Relaxed crystal structures

Mg5ZnN4 (Pmmn), relaxed in r2SCANh:
{"group": "Pmmn", "origin": 2, "cell": {"a": 6.692, "b": 7.038, "c": 5.12}, "sites": [["Mg", "2a", 0.25, 0.25, 0.2221], ["Mg", "8g", 0.0025, 0.0497, 0.7488], ["Zn", "2b", 0.25, 0.75, 0.775], ["N", "4e", 0.25, 0.0013, 0.0021], ["N", "4f", 0.0007, 0.25, 0.4514]]}

Mg40Zn7GeN32 (Imm2), relaxed in r2SCANh:
{"group": "Imm2", "cell": {"a": 13.402, "b": 14.168, "c": 10.252}, "sites": [["Mg", "4c", 0.2503, 0, 0], ["Mg", "4c", 0.2509, 0, 0.4997], ["Mg", "4d", 0, 0.2491, 0.2186], ["Mg", "4d", 0, 0.251, 0.7176], ["Mg", "8e", 0.1231, 0.1514, 0.9811], ["Mg", "8e", 0.1229, 0.3507, 0.9847], ["Mg", "8e", 0.1243, 0.1474, 0.4811], ["Mg", "8e", 0.125, 0.3985, 0.2353], ["Mg", "8e", 0.1256, 0.0994, 0.2318], ["Mg", "8e", 0.1259, 0.0993, 0.7318], ["Mg", "8e", 0.129, 0.3421, 0.4861], ["Mg", "8e", 0.1305, 0.4007, 0.7368], ["Zn", "2a", 0, 0, 0.4961], ["Zn", "2a", 0, 0, 0.9945], ["Zn", "2b", 0, 0.5, 0.9983], ["Zn", "8e", 0.2497, 0.2494, 0.7192], ["Ge", "2b", 0, 0.5, 0.4986], ["N", "4c", 0.1259, 0, 0.3825], ["N", "4c", 0.1275, 0, 0.8813], ["N", "4c", 0.3749, 0, 0.3842], ["N", "4c", 0.3843, 0, 0.8924], ["N", "4d", 0, 0.1259, 0.1075], ["N", "4d", 0, 0.1272, 0.6082], ["N", "4d", 0, 0.3747, 0.1122], ["N", "4d", 0, 0.3848, 0.6011], ["N", "8e", 0.1239, 0.2535, 0.8325], ["N", "8e", 0.1252, 0.2492, 0.3331], ["N", "8e", 0.2493, 0.1243, 0.1062], ["N", "8e", 0.2492, 0.3764, 0.1089]]}

SrMg40Zn7N32 (Imm2), relaxed in r2SCANh:
{"group": "Imm2", "cell": {"a": 13.424, "b": 14.298, "c": 10.28}, "sites": [["Sr", "2a", 0, 0, 0], ["Mg", "4c", 0.247, 0, 0.4984], ["Mg", "4c", 0.2497, 0, 0.9984], ["Mg", "4d", 0, 0.2514, 0.2734], ["Mg", "4d", 0, 0.2574, 0.7683], ["Mg", "8e", 0.1218, 0.3567, 0.0107], ["Mg", "8e", 0.1226, 0.3531, 0.5094], ["Mg", "8e", 0.1242, 0.154, 0.5104], ["Mg", "8e", 0.1247, 0.1038, 0.7592], ["Mg", "8e", 0.1265, 0.4002, 0.2587], ["Mg", "8e", 0.1283, 0.1004, 0.2641], ["Mg", "8e", 0.129, 0.4017, 0.7581], ["Mg", "8e", 0.1318, 0.165, 0.0076], ["Zn", "2a", 0, 0, 0.5007], ["Zn", "2b", 0, 0.5, 0.4961], ["Zn", "2b", 0, 0.5, 0.993], ["Zn", "8e", 0.2499, 0.2501, 0.2713], ["N", "4c", 0.1238, 0, 0.6152], ["N", "4c", 0.14, 0, 0.1301], ["N", "4c", 0.3746, 0, 0.6095], ["N", "4c", 0.3763, 0, 0.1082], ["N", "4d", 0, 0.1277, 0.3854], ["N", "4d", 0, 0.1424, 0.8818], ["N", "4d", 0, 0.3753, 0.3827], ["N", "4d", 0, 0.3787, 0.881], ["N", "8e", 0.1251, 0.2569, 0.16], ["N", "8e", 0.1262, 0.2539, 0.6566], ["N", "8e", 0.2494, 0.3742, 0.8895], ["N", "8e", 0.2497, 0.1241, 0.8855]]}

BaMg40Zn7N32 (Imm2), relaxed in r2SCANh:
{"group": "Imm2", "cell": {"a": 13.405, "b": 14.409, "c": 10.295}, "sites": [["Ba", "2a", 0, 0, 0], ["Mg", "4c", 0.2455, 0, 0.499], ["Mg", "4c", 0.2485, 0, 0.9988], ["Mg", "4d", 0, 0.2525, 0.2727], ["Mg", "4d", 0, 0.2607, 0.7646], ["Mg", "8e", 0.1211, 0.359, 0.01], ["Mg", "8e", 0.1228, 0.3547, 0.5082], ["Mg", "8e", 0.1236, 0.1045, 0.7592], ["Mg", "8e", 0.1244, 0.1566, 0.5099], ["Mg", "8e", 0.1269, 0.4006, 0.2578], ["Mg", "8e", 0.1287, 0.1009, 0.266], ["Mg", "8e", 0.1304, 0.4025, 0.7568], ["Mg", "8e", 0.1327, 0.1707, 0.0046], ["Zn", "2a", 0, 0, 0.5024], ["Zn", "2b", 0, 0.5, 0.4949], ["Zn", "2b", 0, 0.5, 0.9903], ["Zn", "8e", 0.2499, 0.2504, 0.2695], ["N", "4c", 0.123, 0, 0.6173], ["N", "4c", 0.1442, 0, 0.1374], ["N", "4c", 0.3744, 0, 0.6084], ["N", "4c", 0.3763, 0, 0.1065], ["N", "4d", 0, 0.129, 0.3856], ["N", "4d", 0, 0.1492, 0.8792], ["N", "4d", 0, 0.376, 0.3815], ["N", "4d", 0, 0.3804, 0.879], ["N", "8e", 0.125, 0.2593, 0.1591], ["N", "8e", 0.1269, 0.2563, 0.6544], ["N", "8e", 0.2488, 0.1238, 0.8848], ["N", "8e", 0.2494, 0.3735, 0.8904]]}

Mg40Zn7GeN32 (Imm2), relaxed in r2SCAN:
{"group": "Imm2", "cell": {"a": 13.321, "b": 14.344, "c": 10.249}, "sites": [["Mg", "4c", 0.2561, 0, 0], ["Mg", "4c", 0.2534, 0, 0.4963], ["Mg", "4d", 0, 0.247, 0.2172], ["Mg", "4d", 0, 0.2423, 0.7227], ["Mg", "8e", 0.1246, 0.1475, 0.9837], ["Mg", "8e", 0.124, 0.347, 0.9819], ["Mg", "8e", 0.1224, 0.145, 0.4835], ["Mg", "8e", 0.124, 0.3991, 0.2331], ["Mg", "8e", 0.1277, 0.0993, 0.2342], ["Mg", "8e", 0.1283, 0.0979, 0.735], ["Mg", "8e", 0.1264, 0.3369, 0.4848], ["Mg", "8e", 0.1215, 0.4002, 0.7288], ["Zn", "2a", 0, 0, 0.4989], ["Zn", "2a", 0, 0, 0.9958], ["Zn", "2b", 0, 0.5, 0.9944], ["Zn", "8e", 0.2488, 0.2505, 0.7213], ["Ge", "2b", 0, 0.5, 0.5058], ["N", "4c", 0.1263, 0, 0.3831], ["N", "4c", 0.1294, 0, 0.8847], ["N", "4c", 0.3768, 0, 0.3778], ["N", "4c", 0.3853, 0, 0.8848], ["N", "4d", 0, 0.1237, 0.1092], ["N", "4d", 0, 0.1202, 0.6128], ["N", "4d", 0, 0.3724, 0.109], ["N", "4d", 0, 0.354, 0.6007], ["N", "8e", 0.1252, 0.2464, 0.8367], ["N", "8e", 0.1252, 0.2445, 0.3327], ["N", "8e", 0.252, 0.1245, 0.1065], ["N", "8e", 0.2487, 0.3766, 0.1078]]}

CaMg40Zn7N32 (Imm2), relaxed in r2SCANh:
{"group": "Imm2", "cell": {"a": 13.423, "b": 14.206, "c": 10.264}, "sites": [["Ca", "2a", 0, 0, 0], ["Mg", "4c", 0.2482, 0, 0.4982], ["Mg", "4c", 0.25, 0, 0.9983], ["Mg", "4d", 0, 0.2506, 0.2744], ["Mg", "4d", 0, 0.2544, 0.7718], ["Mg", "8e", 0.1228, 0.3518, 0.5108], ["Mg", "8e", 0.1226, 0.3545, 0.0116], ["Mg", "8e", 0.124, 0.1522, 0.5113], ["Mg", "8e", 0.1254, 0.1025, 0.7601], ["Mg", "8e", 0.1263, 0.3999, 0.2599], ["Mg", "8e", 0.1276, 0.1001, 0.2628], ["Mg", "8e", 0.1278, 0.401, 0.7594], ["Mg", "8e", 0.1298, 0.1596, 0.01], ["Zn", "2a", 0, 0, 0.5], ["Zn", "2b", 0, 0.5, 0.4974], ["Zn", "2b", 0, 0.5, 0.9957], ["Zn", "8e", 0.25, 0.25, 0.2729], ["N", "4c", 0.1244, 0, 0.614], ["N", "4c", 0.1346, 0, 0.1231], ["N", "4c", 0.3746, 0, 0.6107], ["N", "4c", 0.3759, 0, 0.11], ["N", "4d", 0, 0.1268, 0.3856], ["N", "4d", 0, 0.1359, 0.8843], ["N", "4d", 0, 0.3748, 0.384], ["N", "4d", 0, 0.3771, 0.8831], ["N", "8e", 0.1255, 0.2522, 0.6587], ["N", "8e", 0.1251, 0.2545, 0.1608], ["N", "8e", 0.2496, 0.3749, 0.8889], ["N", "8e", 0.2498, 0.3757, 0.3866]]}

Mg40CdZn7N32 (Imm2), relaxed in r2SCANh:
{"group": "Imm2", "cell": {"a": 13.408, "b": 14.155, "c": 10.26}, "sites": [["Mg", "4c", 0.2491, 0, 0], ["Mg", "4c", 0.2506, 0, 0.4985], ["Mg", "4d", 0, 0.2504, 0.7769], ["Mg", "4d", 0, 0.2535, 0.2736], ["Mg", "8e", 0.1233, 0.3512, 0.0128], ["Mg", "8e", 0.1229, 0.3523, 0.5133], ["Mg", "8e", 0.124, 0.1512, 0.0138], ["Mg", "8e", 0.1254, 0.1014, 0.2626], ["Mg", "8e", 0.1263, 0.3998, 0.7618], ["Mg", "8e", 0.1271, 0.1006, 0.7646], ["Mg", "8e", 0.1271, 0.1549, 0.5132], ["Mg", "8e", 0.1274, 0.4007, 0.2616], ["Cd", "2a", 0, 0, 0.5014], ["Zn", "2a", 0, 0, 0.0015], ["Zn", "2b", 0, 0.5, 0.4986], ["Zn", "2b", 0, 0.5, 0.9997], ["Zn", "8e", 0.2499, 0.2499, 0.2751], ["N", "4c", 0.1247, 0, 0.1154], ["N", "4c", 0.1344, 0, 0.6231], ["N", "4c", 0.3748, 0, 0.1131], ["N", "4c", 0.3754, 0, 0.6123], ["N", "4d", 0, 0.1263, 0.8876], ["N", "4d", 0, 0.1344, 0.3848], ["N", "4d", 0, 0.3747, 0.8862], ["N", "4d", 0, 0.3762, 0.3854], ["N", "8e", 0.1254, 0.2516, 0.161], ["N", "8e", 0.1248, 0.2523, 0.6627], ["N", "8e", 0.2499, 0.1244, 0.3885], ["N", "8e", 0.2497, 0.3751, 0.3904]]}

PbMg40Zn7N32 (Imm2), relaxed in r2SCANh:
{"group": "Imm2", "cell": {"a": 13.329, "b": 14.416, "c": 10.255}, "sites": [["Pb", "2a", 0, 0, 0], ["Mg", "4c", 0.2447, 0, 0.0107], ["Mg", "4c", 0.2455, 0, 0.5134], ["Mg", "4d", 0, 0.2536, 0.2901], ["Mg", "4d", 0, 0.2612, 0.7809], ["Mg", "8e", 0.1218, 0.1021, 0.7785], ["Mg", "8e", 0.1216, 0.3576, 0.0245], ["Mg", "8e", 0.1242, 0.3542, 0.5237], ["Mg", "8e", 0.1252, 0.1012, 0.2786], ["Mg", "8e", 0.1245, 0.1555, 0.526], ["Mg", "8e", 0.1276, 0.4008, 0.2734], ["Mg", "8e", 0.129, 0.1686, 0.022], ["Mg", "8e", 0.1295, 0.4027, 0.7725], ["Zn", "2a", 0, 0, 0.5171], ["Zn", "2b", 0, 0.5, 0.0072], ["Zn", "2b", 0, 0.5, 0.5119], ["Zn", "8e", 0.2493, 0.2496, 0.7857], ["N", "4c", 0.123, 0, 0.6325], ["N", "4c", 0.1282, 0, 0.14], ["N", "4c", 0.3724, 0, 0.1225], ["N", "4c", 0.3739, 0, 0.6244], ["N", "4d", 0, 0.1289, 0.4008], ["N", "4d", 0, 0.154, 0.903], ["N", "4d", 0, 0.3767, 0.3981], ["N", "4d", 0, 0.3814, 0.8939], ["N", "8e", 0.1252, 0.2586, 0.1753], ["N", "8e", 0.1263, 0.2558, 0.6698], ["N", "8e", 0.2478, 0.1244, 0.9013], ["N", "8e", 0.2493, 0.1244, 0.4025]]}

Mg40Zn7SnN32 (Imm2), relaxed in r2SCANh:
{"group": "Imm2", "cell": {"a": 13.337, "b": 14.336, "c": 10.236}, "sites": [["Mg", "4c", 0.2531, 0, 0], ["Mg", "4c", 0.2551, 0, 0.4977], ["Mg", "4d", 0, 0.2419, 0.7741], ["Mg", "4d", 0, 0.2469, 0.2791], ["Mg", "8e", 0.122, 0.1435, 0.0137], ["Mg", "8e", 0.1223, 0.4005, 0.7681], ["Mg", "8e", 0.1239, 0.1476, 0.5132], ["Mg", "8e", 0.1242, 0.3473, 0.5153], ["Mg", "8e", 0.1246, 0.3989, 0.2646], ["Mg", "8e", 0.1274, 0.0995, 0.2628], ["Mg", "8e", 0.1283, 0.0979, 0.7616], ["Mg", "8e", 0.1298, 0.3335, 0.0123], ["Zn", "2a", 0, 0, 0.501], ["Zn", "2a", 0, 0, 0.9974], ["Zn", "2b", 0, 0.5, 0.5023], ["Zn", "8e", 0.2487, 0.2506, 0.7755], ["Sn", "2b", 0, 0.5, 0.9826], ["N", "4c", 0.1261, 0, 0.1135], ["N", "4c", 0.1283, 0, 0.612], ["N", "4c", 0.3763, 0, 0.1171], ["N", "4c", 0.3791, 0, 0.6183], ["N", "4d", 0, 0.1196, 0.8838], ["N", "4d", 0, 0.1237, 0.3876], ["N", "4d", 0, 0.3504, 0.8995], ["N", "4d", 0, 0.3722, 0.3879], ["N", "8e", 0.1251, 0.2466, 0.6603], ["N", "8e", 0.1255, 0.2427, 0.1649], ["N", "8e", 0.2487, 0.3751, 0.8905], ["N", "8e", 0.2493, 0.3761, 0.3894]]}

PbMg40Zn7N32 (Cm), no spin, relaxed in r2SCANh:
{"group": "Im", "cell": {"a": 14.438, "b": 13.33, "c": 10.293, "beta": 87.7}, "sites": [["Pb", "2a", -0.0056, 0, 0.0397], ["Mg", "4b", -0.0011, 0.2448, 0.0132], ["Mg", "4b", 0.0007, 0.2439, 0.5144], ["Mg", "2a", 0.2598, 0, 0.2945], ["Mg", "2a", 0.7515, 0, 0.2785], ["Mg", "2a", 0.2528, 0, 0.7963], ["Mg", "2a", 0.7373, 0, 0.7661], ["Mg", "4b", 0.1052, 0.1259, 0.7848], ["Mg", "4b", 0.9054, 0.121, 0.7692], ["Mg", "4b", 0.3557, 0.1246, 0.029], ["Mg", "4b", 0.6375, 0.1206, 0.0208], ["Mg", "4b", 0.3518, 0.1256, 0.5279], ["Mg", "4b", 0.6388, 0.1222, 0.5194], ["Mg", "4b", 0.1191, 0.1252, 0.2903], ["Mg", "4b", 0.9182, 0.1294, 0.2766], ["Mg", "4b", 0.1537, 0.1254, 0.5371], ["Mg", "4b", 0.8341, 0.124, 0.5131], ["Mg", "4b", 0.4017, 0.1293, 0.2752], ["Mg", "4b", 0.5996, 0.1257, 0.27], ["Mg", "4b", 0.1601, 0.1367, 0.0369], ["Mg", "4b", 0.8246, 0.1193, 0.0054], ["Mg", "4b", 0.3979, 0.1259, 0.7747], ["Mg", "4b", 0.5953, 0.134, 0.7695], ["Zn", "2a", 0.0036, 0, 0.5216], ["Zn", "2a", 0.4959, 0, 0.007], ["Zn", "2a", 0.4957, 0, 0.5114], ["Zn", "4b", 0.2507, 0.2553, 0.7802], ["Zn", "4b", 0.7533, 0.2435, 0.7848], ["N", "4b", 0.0126, 0.1235, 0.6341], ["N", "4b", 0.031, 0.1388, 0.1493], ["N", "4b", -0.0049, 0.3734, 0.1225], ["N", "4b", -0.001, 0.3737, 0.6229], ["N", "2a", 0.136, 0, 0.4105], ["N", "2a", 0.8763, 0, 0.3921], ["N", "2a", 0.1308, 0, 0.9127], ["N", "2a", 0.8506, 0, 0.8721], ["N", "2a", 0.3775, 0, 0.4008], ["N", "2a", 0.6234, 0, 0.3939], ["N", "2a", 0.3732, 0, 0.9012], ["N", "2a", 0.6162, 0, 0.8894], ["N", "4b", 0.26, 0.1264, 0.1818], ["N", "4b", 0.7369, 0.1238, 0.1645], ["N", "4b", 0.2532, 0.1247, 0.6805], ["N", "4b", 0.7351, 0.1285, 0.6598], ["N", "4b", 0.1244, 0.2512, 0.9], ["N", "4b", 0.8776, 0.2441, 0.9013], ["N", "4b", 0.1287, 0.2507, 0.4069], ["N", "4b", 0.8781, 0.2482, 0.401]]}
